Relaxed structures from a DFT study of OCH(O)NCHO adsorbed on Cu(111)

They can include metastable forms and reference structures, such as a clean host or a free molecule. Learned potentials proposed many of the starting structures, and made any amorphous part.

A slab (C2Cu64H2NO3), relaxed in rev-vdW-DF2 with the first 32 atoms held:
72
Lattice="10.2041 0 0 -5.102 8.837 0 0 0 22.5" pbc="T T F"
Cu 1.276 0.736 6
Cu 3.826 0.736 6
Cu 6.378 0.736 6
Cu 8.929 0.736 6
Cu 0 2.946 6
Cu 2.551 2.946 6
Cu 5.102 2.946 6
Cu 7.653 2.946 6
Cu -1.276 5.155 6
Cu 1.275 5.155 6
Cu 3.826 5.155 6
Cu 6.378 5.155 6
Cu -2.551 7.364 6
Cu 0 7.364 6
Cu 2.551 7.364 6
Cu 5.102 7.364 6
Cu 0 0 8.083
Cu 2.551 0 8.083
Cu 5.102 0 8.083
Cu 7.653 0 8.083
Cu -1.276 2.209 8.083
Cu 1.275 2.209 8.083
Cu 3.826 2.209 8.083
Cu 6.378 2.209 8.083
Cu -2.551 4.418 8.083
Cu 0 4.418 8.083
Cu 2.551 4.418 8.083
Cu 5.102 4.418 8.083
Cu -3.827 6.628 8.083
Cu -1.276 6.628 8.083
Cu 1.276 6.628 8.083
Cu 3.826 6.628 8.083
Cu 7.633 1.484 10.141
Cu 1.251 3.689 10.144
Cu 3.82 3.712 10.124
Cu 6.371 3.69 10.127
Cu -2.569 5.906 10.132
Cu -0.02 5.909 10.133
Cu 1.253 8.108 10.139
Cu 3.809 8.112 10.141
Cu -0.006 1.485 10.187
Cu 2.52 1.489 10.179
Cu 5.044 1.472 10.177
Cu -1.256 3.672 10.186
Cu 2.559 5.887 10.181
Cu 5.068 5.882 10.169
Cu -3.847 8.123 10.151
Cu -1.306 8.136 10.171
Cu 2.598 3.088 12.096
Cu 8.846 0.72 12.19
Cu 6.335 0.752 12.202
Cu 5.136 2.977 12.157
Cu 7.633 2.953 12.197
Cu -1.296 5.168 12.2
Cu 1.216 5.22 12.165
Cu 6.383 5.159 12.19
Cu -2.586 7.321 12.19
Cu -0.038 7.39 12.194
Cu 2.501 7.397 12.199
Cu 5.056 7.357 12.162
Cu 1.178 0.646 12.26
Cu 3.798 0.783 12.336
Cu -0.019 2.972 12.344
Cu 3.841 5.234 12.377
O 2.55 0.705 13.881
O 0.565 1.854 13.884
N 2.568 3.029 14.013
C 1.873 1.825 14.418
O 3.694 4.976 14.367
C 3.094 3.934 14.799
H 1.82 1.728 15.521
H 3.022 3.802 15.894

A slab (C2Cu64H2NO3), relaxed in rev-vdW-DF2 with the first 32 atoms held:
72
Lattice="10.2041 0 0 -5.102 8.837 0 0 0 22.5" pbc="T T F"
Cu 1.276 0.736 6
Cu 3.826 0.736 6
Cu 6.378 0.736 6
Cu 8.929 0.736 6
Cu 0 2.946 6
Cu 2.551 2.946 6
Cu 5.102 2.946 6
Cu 7.653 2.946 6
Cu -1.276 5.155 6
Cu 1.275 5.155 6
Cu 3.826 5.155 6
Cu 6.378 5.155 6
Cu -2.551 7.364 6
Cu 0 7.364 6
Cu 2.551 7.364 6
Cu 5.102 7.364 6
Cu 0 0 8.083
Cu 2.551 0 8.083
Cu 5.102 0 8.083
Cu 7.653 0 8.083
Cu -1.276 2.209 8.083
Cu 1.275 2.209 8.083
Cu 3.826 2.209 8.083
Cu 6.378 2.209 8.083
Cu -2.551 4.418 8.083
Cu 0 4.418 8.083
Cu 2.551 4.418 8.083
Cu 5.102 4.418 8.083
Cu -3.827 6.628 8.083
Cu -1.276 6.628 8.083
Cu 1.276 6.628 8.083
Cu 3.826 6.628 8.083
Cu 2.537 1.478 10.14
Cu 5.084 1.474 10.141
Cu 7.633 1.482 10.146
Cu 3.804 3.695 10.138
Cu 6.361 3.693 10.146
Cu -2.573 5.9 10.126
Cu 5.072 5.916 10.122
Cu -3.845 8.119 10.129
Cu -0.016 1.52 10.17
Cu -1.287 3.693 10.171
Cu 1.254 3.697 10.169
Cu -0.028 5.884 10.188
Cu 2.508 5.921 10.187
Cu -1.259 8.08 10.186
Cu 1.251 8.091 10.191
Cu 3.785 8.113 10.151
Cu 1.269 0.745 12.189
Cu 3.822 0.721 12.205
Cu 6.346 0.763 12.194
Cu 8.927 0.789 12.171
Cu 2.591 2.913 12.185
Cu 5.079 2.942 12.209
Cu 7.588 2.93 12.205
Cu 1.337 5.12 12.23
Cu -1.481 5.166 12.177
Cu 3.833 5.163 12.167
Cu 6.275 5.167 12.173
Cu -2.601 7.4 12.191
Cu 5.104 7.393 12.176
Cu -0.038 2.928 12.317
Cu -0.015 7.322 12.334
Cu 2.604 7.455 12.287
O 0.622 4.016 13.811
N 0.552 6.316 14.006
O -1.448 5.078 14.083
O 2.455 7.557 14.299
C -0.152 5.065 14.445
C 1.56 6.768 14.737
H -0.042 4.933 15.542
H 1.639 6.431 15.787

A slab (C2Cu64H2NO3), relaxed in rev-vdW-DF2 with the first 32 atoms held:
72
Lattice="10.2041 0 0 -5.102 8.837 0 0 0 22.5" pbc="T T F"
Cu 1.276 0.736 6
Cu 3.826 0.736 6
Cu 6.378 0.736 6
Cu 8.929 0.736 6
Cu 0 2.946 6
Cu 2.551 2.946 6
Cu 5.102 2.946 6
Cu 7.653 2.946 6
Cu -1.276 5.155 6
Cu 1.275 5.155 6
Cu 3.826 5.155 6
Cu 6.378 5.155 6
Cu -2.551 7.364 6
Cu 0 7.364 6
Cu 2.551 7.364 6
Cu 5.102 7.364 6
Cu 0 0 8.083
Cu 2.551 0 8.083
Cu 5.102 0 8.083
Cu 7.653 0 8.083
Cu -1.276 2.209 8.083
Cu 1.275 2.209 8.083
Cu 3.826 2.209 8.083
Cu 6.378 2.209 8.083
Cu -2.551 4.418 8.083
Cu 0 4.418 8.083
Cu 2.551 4.418 8.083
Cu 5.102 4.418 8.083
Cu -3.827 6.628 8.083
Cu -1.276 6.628 8.083
Cu 1.276 6.628 8.083
Cu 3.826 6.628 8.083
Cu 2.516 1.493 10.128
Cu 5.075 1.494 10.138
Cu -1.282 3.686 10.146
Cu -1.307 8.113 10.138
Cu 1.222 8.131 10.087
Cu -0.045 1.465 10.191
Cu 7.65 1.456 10.178
Cu 1.259 3.725 10.19
Cu 3.806 3.713 10.163
Cu 6.371 3.702 10.178
Cu -2.572 5.887 10.178
Cu 0.013 5.903 10.178
Cu 2.541 5.903 10.151
Cu 5.107 5.888 10.156
Cu -3.864 8.103 10.163
Cu 3.811 8.103 10.151
Cu 2.382 7.461 12.04
Cu 1.281 0.742 12.204
Cu 3.787 0.759 12.209
Cu 6.299 0.796 12.201
Cu 0.012 2.939 12.219
Cu 2.549 2.938 12.204
Cu 5.086 2.94 12.192
Cu 7.689 2.913 12.192
Cu -1.229 5.14 12.193
Cu 3.857 5.138 12.204
Cu 5.132 7.346 12.204
Cu -2.554 7.381 12.192
Cu -0.091 7.402 12.201
Cu 6.467 5.103 12.323
Cu 8.96 0.7 12.369
Cu 1.323 5.147 12.369
O 1.888 6.423 13.841
N 4.252 6.384 13.83
O 3.031 8.408 13.838
O 6.188 5.262 14.326
C 3.031 7.087 14.321
C 5.138 5.869 14.684
H 3.022 7.094 15.43
H 4.943 5.977 15.768

A slab (C2Cu64H2NO3), relaxed in rev-vdW-DF2 with the first 32 atoms held:
72
Lattice="10.2041 0 0 -5.102 8.837 0 0 0 22.5" pbc="T T F"
Cu 1.276 0.736 6
Cu 3.826 0.736 6
Cu 6.378 0.736 6
Cu 8.929 0.736 6
Cu 0 2.946 6
Cu 2.551 2.946 6
Cu 5.102 2.946 6
Cu 7.653 2.946 6
Cu -1.276 5.155 6
Cu 1.275 5.155 6
Cu 3.826 5.155 6
Cu 6.378 5.155 6
Cu -2.551 7.364 6
Cu 0 7.364 6
Cu 2.551 7.364 6
Cu 5.102 7.364 6
Cu 0 0 8.083
Cu 2.551 0 8.083
Cu 5.102 0 8.083
Cu 7.653 0 8.083
Cu -1.276 2.209 8.083
Cu 1.275 2.209 8.083
Cu 3.826 2.209 8.083
Cu 6.378 2.209 8.083
Cu -2.551 4.418 8.083
Cu 0 4.418 8.083
Cu 2.551 4.418 8.083
Cu 5.102 4.418 8.083
Cu -3.827 6.628 8.083
Cu -1.276 6.628 8.083
Cu 1.276 6.628 8.083
Cu 3.826 6.628 8.083
Cu -0.008 1.468 10.124
Cu 5.089 1.484 10.134
Cu 7.637 1.478 10.139
Cu -1.293 3.694 10.138
Cu 1.26 3.683 10.136
Cu 6.352 3.699 10.139
Cu -2.579 5.907 10.135
Cu 2.546 1.495 10.153
Cu 3.799 3.707 10.168
Cu -0.022 5.909 10.154
Cu 2.522 5.905 10.17
Cu 5.046 5.922 10.216
Cu -3.853 8.1 10.159
Cu -1.253 8.097 10.182
Cu 1.269 8.095 10.179
Cu 3.818 8.108 10.152
Cu 1.118 5.06 12.143
Cu 3.824 0.745 12.205
Cu 1.285 0.776 12.175
Cu 6.351 0.783 12.186
Cu 8.916 0.802 12.174
Cu -0.072 2.907 12.163
Cu 5.082 2.949 12.189
Cu 7.604 2.957 12.209
Cu -1.374 5.131 12.18
Cu 6.343 5.165 12.195
Cu -2.536 7.374 12.184
Cu 2.603 7.473 12.193
Cu 2.509 2.914 12.265
Cu 3.805 5.151 12.273
Cu 5.161 7.448 12.32
Cu 0.014 7.381 12.366
O 2.449 4.732 13.734
O 0.617 6.152 13.862
N 2.795 6.98 14.068
O 4.945 7.704 14.325
C 1.882 5.9 14.383
C 3.884 7.167 14.782
H 1.82 5.697 15.47
H 3.892 6.825 15.835

A slab (C2Cu64H2NO3), relaxed in rev-vdW-DF2 with the first 32 atoms held:
72
Lattice="10.2041 0 0 -5.102 8.837 0 0 0 22.5" pbc="T T F"
Cu 1.276 0.736 6
Cu 3.826 0.736 6
Cu 6.378 0.736 6
Cu 8.929 0.736 6
Cu 0 2.946 6
Cu 2.551 2.946 6
Cu 5.102 2.946 6
Cu 7.653 2.946 6
Cu -1.276 5.155 6
Cu 1.275 5.155 6
Cu 3.826 5.155 6
Cu 6.378 5.155 6
Cu -2.551 7.364 6
Cu 0 7.364 6
Cu 2.551 7.364 6
Cu 5.102 7.364 6
Cu 0 0 8.083
Cu 2.551 0 8.083
Cu 5.102 0 8.083
Cu 7.653 0 8.083
Cu -1.276 2.209 8.083
Cu 1.275 2.209 8.083
Cu 3.826 2.209 8.083
Cu 6.378 2.209 8.083
Cu -2.551 4.418 8.083
Cu 0 4.418 8.083
Cu 2.551 4.418 8.083
Cu 5.102 4.418 8.083
Cu -3.827 6.628 8.083
Cu -1.276 6.628 8.083
Cu 1.276 6.628 8.083
Cu 3.826 6.628 8.083
Cu 2.534 1.484 10.136
Cu 3.813 3.691 10.137
Cu 6.363 3.69 10.15
Cu -2.577 5.904 10.134
Cu 2.516 5.904 10.139
Cu 5.08 5.92 10.127
Cu -3.846 8.129 10.145
Cu -1.286 8.095 10.148
Cu 3.81 8.137 10.128
Cu -0.028 1.54 10.196
Cu 5.108 1.458 10.192
Cu 7.605 1.464 10.198
Cu -1.295 3.694 10.184
Cu 1.248 3.692 10.168
Cu -0.033 5.877 10.158
Cu 1.244 8.114 10.166
Cu 2.606 7.399 12.145
Cu 3.784 0.743 12.189
Cu 1.252 0.781 12.21
Cu 8.941 0.786 12.211
Cu 2.582 2.931 12.176
Cu 5.085 2.938 12.212
Cu 7.592 2.919 12.205
Cu -1.484 5.15 12.195
Cu 1.381 5.184 12.186
Cu 3.842 5.168 12.176
Cu 6.277 5.162 12.181
Cu -2.619 7.402 12.204
Cu -0.057 7.351 12.16
Cu 5.086 7.401 12.197
Cu 6.355 0.696 12.434
Cu -0.019 3.026 12.413
O 0.613 4.471 13.818
N 0.318 6.816 13.989
O -1.507 5.379 14.102
O 6.383 0.027 14.349
C -0.2 5.488 14.443
C 0.864 7.723 14.763
H -0.057 5.389 15.539
H 0.981 7.511 15.841
